Relaxed structures: P21/c HfO2(111) on Pbam PbZrO3(100)

2 cells of HfO2(111) on 1 of PbZrO3(100), with [10-1] along [001]; the film is strained by +3.8% and −4.3% in the plane and +0.6% along its normal. The learned potential PET-MAD placed the film on the substrate, for up to three pairs of terminations. DFT then relaxed up to 6 Å on each side of the interface, with the rest of the substrate held and the rest of the film rigid, and the same atoms of each slab alone.

The strained slab of P21/c HfO2(111) alone (56 Hf and 112 O atoms), relaxed in r2SCAN+rVV10:
168
Lattice="8.193 0 0 0 11.8044 0 0 0 33.6" pbc="T T F"
O 1.431 0.448 7.197
O 5.527 6.35 7.197
O 6.532 3.579 7.496
O 2.436 9.481 7.495
O 1.744 3.272 7.581
O 5.84 9.174 7.581
O 4.57 0.529 7.733
O 0.474 6.431 7.733
Hf 2.715 1.591 8.175
Hf 0.234 4.341 8.237
Hf 6.811 7.493 8.175
Hf 4.331 10.243 8.237
Hf 5.009 4.892 8.403
Hf 0.912 10.794 8.403
Hf 6.19 1.779 8.492
Hf 2.094 7.681 8.492
O 7.362 0.105 8.844
O 4.364 2.899 8.807
O 3.265 6.008 8.844
O 0.268 8.801 8.807
O 6.688 5.538 9.334
O 2.592 11.441 9.334
O 7.826 2.76 9.465
O 3.729 8.662 9.465
O 1.195 4.71 10.022
O 5.292 10.612 10.022
O 2.317 1.96 10.212
O 6.414 7.863 10.212
O 5.713 1.473 10.457
O 1.616 7.376 10.457
O 4.591 4.684 10.619
O 0.494 10.586 10.619
Hf 2.725 5.691 10.949
Hf 6.822 11.594 10.949
Hf 4.177 2.683 11.067
Hf 0.08 8.585 11.067
Hf 0.603 3.116 11.205
Hf 4.7 9.018 11.205
Hf 2.107 0.084 11.329
Hf 6.203 5.986 11.329
O 0.212 1.107 11.669
O 4.309 7.009 11.669
O 7.304 4.332 11.819
O 3.207 10.234 11.819
O 2.509 3.817 12.05
O 6.605 9.719 12.05
O 3.589 1.101 12.28
O 7.685 7.003 12.28
O 5.259 2.918 12.817
O 1.163 8.82 12.817
O 6.325 0.213 13.049
O 2.228 6.115 13.049
O 5.586 5.575 13.3
O 1.489 11.477 13.3
O 0.414 2.913 13.453
O 4.511 8.815 13.453
Hf 6.72 3.954 13.815
Hf 2.624 9.856 13.815
Hf 8.191 0.909 13.902
Hf 4.095 6.811 13.902
Hf 4.64 1.369 14.041
Hf 0.543 7.271 14.041
Hf 2.013 4.227 14.127
Hf 6.11 10.13 14.127
O 0.127 5.268 14.49
O 4.223 11.171 14.49
O 3.149 2.605 14.642
O 7.246 8.507 14.642
O 6.508 2.064 14.894
O 2.412 7.966 14.894
O 3.476 5.26 15.126
O 7.572 11.162 15.126
O 1.08 1.174 15.645
O 5.176 7.076 15.645
O 6.242 4.371 15.877
O 2.145 10.273 15.877
O 1.406 3.831 16.128
O 5.503 9.733 16.128
O 4.428 1.169 16.28
O 0.331 7.071 16.28
Hf 2.541 2.209 16.643
Hf 6.637 8.112 16.643
Hf 8.108 5.067 16.73
Hf 4.012 10.97 16.73
Hf 4.557 5.527 16.869
Hf 0.461 11.43 16.869
Hf 6.027 2.483 16.954
Hf 1.93 8.386 16.954
O 4.14 3.524 17.318
O 0.044 9.427 17.318
O 7.163 0.861 17.47
O 3.066 6.763 17.47
O 2.329 0.32 17.722
O 6.425 6.222 17.722
O 7.489 3.516 17.954
O 3.393 9.418 17.954
O 0.997 5.332 18.472
O 5.093 11.235 18.472
O 2.062 2.627 18.704
O 6.159 8.529 18.704
O 5.42 2.087 18.955
O 1.323 7.989 18.955
O 4.345 5.327 19.108
O 0.248 11.229 19.108
Hf 6.554 0.465 19.471
Hf 2.458 6.368 19.471
Hf 3.929 3.323 19.557
Hf 8.025 9.226 19.557
Hf 0.378 3.783 19.697
Hf 4.474 9.685 19.697
Hf 1.847 0.739 19.782
Hf 5.944 6.641 19.782
O 8.154 1.78 20.145
O 4.057 7.682 20.145
O 7.08 5.019 20.297
O 2.983 10.921 20.297
O 2.246 4.478 20.549
O 6.342 10.38 20.549
O 3.31 1.772 20.781
O 7.406 7.674 20.781
O 4.981 3.589 21.319
O 0.885 9.491 21.319
O 6.068 0.877 21.552
O 1.972 6.779 21.552
O 1.267 0.364 21.779
O 5.364 6.266 21.779
O 0.166 3.589 21.933
O 4.262 9.491 21.933
Hf 6.466 4.611 22.269
Hf 2.37 10.514 22.269
Hf 7.965 1.581 22.397
Hf 3.868 7.483 22.397
Hf 4.398 2.009 22.533
Hf 0.302 7.911 22.533
Hf 1.752 4.904 22.654
Hf 5.848 10.806 22.654
O 3.985 0.008 22.977
O 8.081 5.91 22.977
O 2.864 3.219 23.151
O 6.96 9.121 23.151
O 6.251 2.73 23.386
O 2.154 8.632 23.386
O 3.28 5.889 23.584
O 7.377 11.792 23.584
O 0.743 1.936 24.142
O 4.84 7.839 24.142
O 5.982 5.058 24.268
O 1.885 10.96 24.268
O 4.21 1.787 24.805
O 1.211 4.591 24.765
O 0.114 7.689 24.805
O 5.308 10.493 24.765
Hf 2.382 2.907 25.11
Hf 6.479 8.809 25.11
Hf 7.665 5.697 25.197
Hf 3.568 11.599 25.197
Hf 0.15 0.352 25.37
Hf 5.86 3.098 25.429
Hf 4.247 6.254 25.37
Hf 1.764 9 25.429
O 4.004 4.155 25.874
O 8.1 10.057 25.874
O 6.838 1.429 26.038
O 2.741 7.331 26.038
O 2.04 1.11 26.111
O 6.137 7.012 26.111
O 7.14 4.246 26.414
O 3.044 10.148 26.414

The interface (56 Hf, 196 O, 28 Pb and 28 Zr atoms), relaxed in r2SCAN+rVV10:
308
Lattice="8.193 0 0 0 11.8044 0 0 0 56" pbc="T T F"
O 0.012 1.425 7.062
O 4.096 1.377 7.126
Zr 2.069 1.296 7.677
Zr 6.126 1.264 7.666
Pb 8.155 4.048 7.821
Pb 4.178 4.566 7.881
Pb 8.129 7.485 8.526
O 6.296 2.93 8.644
O 1.898 2.95 8.69
O 5.843 5.673 8.842
O 2.515 5.718 8.864
O 2.061 11.709 8.953
O 6.102 11.785 9.04
O 6.601 8.797 9.146
O 1.728 8.575 9.372
O 0.02 4.567 10.04
Pb 3.655 7.378 10.013
O 4.118 3.993 10.261
Zr 6.157 10.19 10.426
Zr 1.995 10.26 10.447
Zr 2.071 4.438 10.486
Zr 6.132 4.52 10.514
O 4.073 9.98 10.6
Pb 4.146 1.39 10.803
Pb 8.167 1.464 10.762
O 8.188 10.736 10.872
O 6.383 2.796 11.707
O 1.809 2.853 11.758
O 2.296 5.982 11.8
O 2.432 0.032 11.916
O 5.747 0.02 11.932
O 5.976 5.851 11.973
O 1.865 9.049 12.208
O 6.354 9.026 12.174
O 0 1.11 13.1
Pb 4.096 10.354 13.112
O 4.096 1.858 13.242
Pb 0 10.284 13.155
Zr 2.051 7.371 13.344
Zr 6.142 7.371 13.344
Zr 2.051 1.469 13.444
Zr 6.142 1.469 13.444
O 4.096 7.76 13.545
Pb 0 4.382 13.633
Pb 4.096 4.452 13.675
O 0 7.013 13.688
O 1.786 3.086 14.682
O 6.407 3.086 14.682
O 2.232 0 14.864
O 5.961 0 14.864
O 2.439 5.902 14.864
O 5.754 5.902 14.864
O 1.786 8.718 15.046
O 6.407 8.718 15.046
O 0 4.792 16.04
Pb 0 7.422 16.095
Pb 4.096 7.352 16.052
O 4.096 4.045 16.182
Zr 2.051 10.335 16.284
Zr 6.142 10.335 16.284
Zr 2.051 4.433 16.384
Zr 6.142 4.433 16.384
O 4.096 9.947 16.486
Pb 0 1.52 16.573
Pb 4.096 1.45 16.615
O 0 10.694 16.628
O 1.786 2.816 17.622
O 6.407 2.816 17.622
O 2.439 0 17.804
O 5.754 0 17.804
O 2.232 5.902 17.804
O 5.961 5.902 17.804
O 1.786 8.989 17.986
O 6.407 8.989 17.986
O 0 1.11 18.98
Pb 0 10.284 19.036
Pb 4.096 10.354 18.993
O 4.096 1.858 19.123
Zr 2.051 7.371 19.224
Zr 6.142 7.371 19.224
Zr 2.051 1.469 19.324
Zr 6.142 1.469 19.324
O 4.096 7.76 19.426
Pb 0 4.382 19.513
Pb 4.096 4.452 19.556
O 0 7.013 19.569
O 1.786 3.086 20.563
O 6.407 3.086 20.563
O 2.232 0 20.744
O 5.961 0 20.744
O 2.439 5.902 20.744
O 5.754 5.902 20.744
O 1.786 8.718 20.926
O 6.407 8.718 20.926
O 0 4.792 21.92
Pb 4.096 7.352 21.933
Pb 0 7.422 21.976
O 4.096 4.045 22.063
Zr 2.051 10.335 22.165
Zr 6.142 10.335 22.165
Zr 2.051 4.433 22.265
Zr 6.142 4.433 22.265
O 4.096 9.947 22.366
Pb 4.149 1.439 22.544
Pb 0.041 1.519 22.486
O 8.185 10.618 22.519
O 6.382 2.772 23.44
O 1.71 2.902 23.602
O 2.205 5.968 23.612
O 2.438 0.006 23.657
O 5.771 11.788 23.682
O 5.886 5.83 23.799
O 1.84 9.04 23.887
O 6.266 9 23.908
O 0.022 1.054 24.8
Pb 4.094 10.365 24.785
Pb 0.015 10.274 24.887
O 4.138 1.769 25.019
Zr 2.04 7.352 25.035
Zr 6.147 7.368 25.148
Zr 6.221 1.454 25.233
Zr 2.086 1.5 25.29
O 8.154 7.262 25.374
O 4.037 7.784 25.421
Pb 0.272 4.249 25.539
Pb 4.61 4.325 25.566
O 6.45 3.176 26.205
O 1.658 2.928 26.53
O 2.109 11.726 26.636
O 5.696 6.019 26.694
O 6.147 11.799 26.7
O 2.113 6.149 26.753
O 1.685 8.833 26.79
O 6.256 8.776 27.013
Pb 4.063 7.163 27.631
Pb 0.313 7.186 27.757
Zr 2.039 10.352 27.963
Zr 6.154 10.438 28.033
O 4.083 10.15 28.531
O 8.147 10.415 28.827
O 1.612 8.55 29.545
O 5.333 2.428 29.78
O 6.367 5.236 30.04
O 2.24 11.294 29.955
O 1.489 5.733 30.114
O 5.841 11.395 30.074
O 0.314 2.441 30.293
O 4.492 8.305 30.472
Hf 4.117 10.394 30.647
Hf 6.704 1.374 30.715
Hf 0.546 9.925 30.745
Hf 0.077 4.523 30.788
Hf 2.619 7.315 30.772
Hf 4.855 3.94 30.946
Hf 1.947 1.226 31.048
Hf 6.039 7.018 31.068
O 4.169 5.923 31.335
O 7.254 8.66 31.284
O 0.158 0.086 31.407
O 3.087 2.897 31.381
O 2.342 9.274 31.79
O 3.617 0.215 31.901
O 6.55 3.317 31.87
O 7.643 6.059 32.036
O 5.178 10.065 32.504
O 1.059 4.17 32.558
O 6.269 0.997 32.731
O 2.157 6.929 32.764
O 1.495 1.49 33.018
O 5.563 7.364 33.016
O 4.45 4.18 33.158
O 0.254 10.069 33.152
Hf 2.581 3.181 33.498
Hf 6.633 9.079 33.507
Hf 8.122 0.267 33.602
Hf 4.009 6.188 33.621
Hf 4.537 11.637 33.678
Hf 0.447 5.75 33.761
Hf 1.914 8.819 33.808
Hf 6.05 2.868 33.864
O 4.158 1.847 34.184
O 0.044 7.753 34.199
O 3.029 10.457 34.314
O 7.154 4.521 34.361
O 2.357 5.053 34.593
O 6.419 10.958 34.587
O 7.526 1.855 34.812
O 3.422 7.787 34.803
O 0.999 0.044 35.346
O 5.096 5.946 35.346
O 2.065 2.749 35.578
O 6.161 8.651 35.578
O 5.423 3.289 35.829
O 1.326 9.191 35.829
O 4.347 0.05 35.982
O 0.251 5.952 35.982
Hf 6.557 4.911 36.344
Hf 2.461 10.813 36.344
Hf 3.931 2.053 36.431
Hf 8.028 7.955 36.431
Hf 0.38 1.593 36.571
Hf 4.477 7.495 36.571
Hf 1.85 4.637 36.656
Hf 5.946 10.539 36.656
O 8.156 3.596 37.019
O 4.06 9.498 37.019
O 7.082 0.357 37.171
O 2.986 6.26 37.171
O 2.248 0.899 37.423
O 6.345 6.801 37.423
O 3.313 3.605 37.655
O 7.409 9.507 37.655
O 5.013 1.788 38.174
O 0.916 7.69 38.174
O 6.078 4.493 38.406
O 1.982 10.396 38.406
O 1.243 5.033 38.657
O 5.34 10.936 38.657
O 0.168 1.794 38.809
O 4.264 7.696 38.809
Hf 6.474 0.753 39.172
Hf 2.378 6.655 39.172
Hf 7.945 3.797 39.259
Hf 3.848 9.699 39.259
Hf 4.394 3.337 39.398
Hf 0.297 9.239 39.398
Hf 1.767 0.479 39.483
Hf 5.863 6.381 39.483
O 3.977 5.34 39.847
O 8.073 11.242 39.847
O 2.903 2.102 39.999
O 7 8.004 39.999
O 6.262 2.643 40.251
O 2.165 8.545 40.251
O 7.326 5.349 40.483
O 3.23 11.251 40.483
O 0.833 3.532 41.002
O 4.93 9.434 41.002
O 5.995 0.335 41.234
O 1.899 6.237 41.234
O 1.16 0.875 41.484
O 5.256 6.778 41.484
O 4.181 3.538 41.637
O 0.085 9.44 41.637
Hf 2.295 2.497 42
Hf 6.391 8.399 42
Hf 3.765 5.541 42.087
Hf 7.862 11.443 42.087
Hf 0.214 5.081 42.226
Hf 4.311 10.983 42.226
Hf 5.78 2.223 42.311
Hf 1.684 8.125 42.311
O 3.894 1.182 42.674
O 7.991 7.084 42.674
O 6.917 3.846 42.827
O 2.82 9.748 42.827
O 2.082 4.387 43.079
O 6.179 10.289 43.079
O 7.243 1.191 43.31
O 3.147 7.093 43.31
O 4.818 5.275 43.848
O 0.722 11.178 43.848
O 1.808 2.086 44.081
O 5.905 7.988 44.081
O 5.2 2.598 44.308
O 1.104 8.5 44.308
O 0.002 5.276 44.462
O 4.099 11.178 44.462
Hf 6.303 4.253 44.798
Hf 2.206 10.155 44.798
Hf 3.705 1.382 44.926
Hf 7.801 7.284 44.926
Hf 0.138 0.953 45.062
Hf 4.235 6.856 45.062
Hf 1.589 3.961 45.183
Hf 5.685 9.863 45.183
O 7.918 2.955 45.506
O 3.821 8.857 45.506
O 2.7 5.646 45.68
O 6.797 11.548 45.68
O 1.991 0.233 45.915
O 6.087 6.135 45.915
O 3.117 2.975 46.113
O 7.213 8.877 46.113
O 4.677 1.026 46.671
O 0.58 6.928 46.671
O 5.818 3.806 46.797
O 1.722 9.708 46.797
O 8.143 1.175 47.335
O 1.048 4.274 47.294
O 4.047 7.078 47.335
O 5.144 10.176 47.294
Hf 6.315 0.055 47.64
Hf 2.219 5.958 47.64
Hf 7.501 3.168 47.726
Hf 3.405 9.07 47.726
Hf 4.083 2.61 47.899
Hf 8.18 8.513 47.899
Hf 5.697 5.767 47.958
Hf 1.6 11.669 47.958
O 3.841 4.709 48.403
O 7.937 10.611 48.403
O 2.578 1.534 48.567
O 5.974 1.852 48.641
O 6.674 7.436 48.567
O 1.877 7.754 48.641
O 6.977 4.619 48.944
O 2.88 10.521 48.944
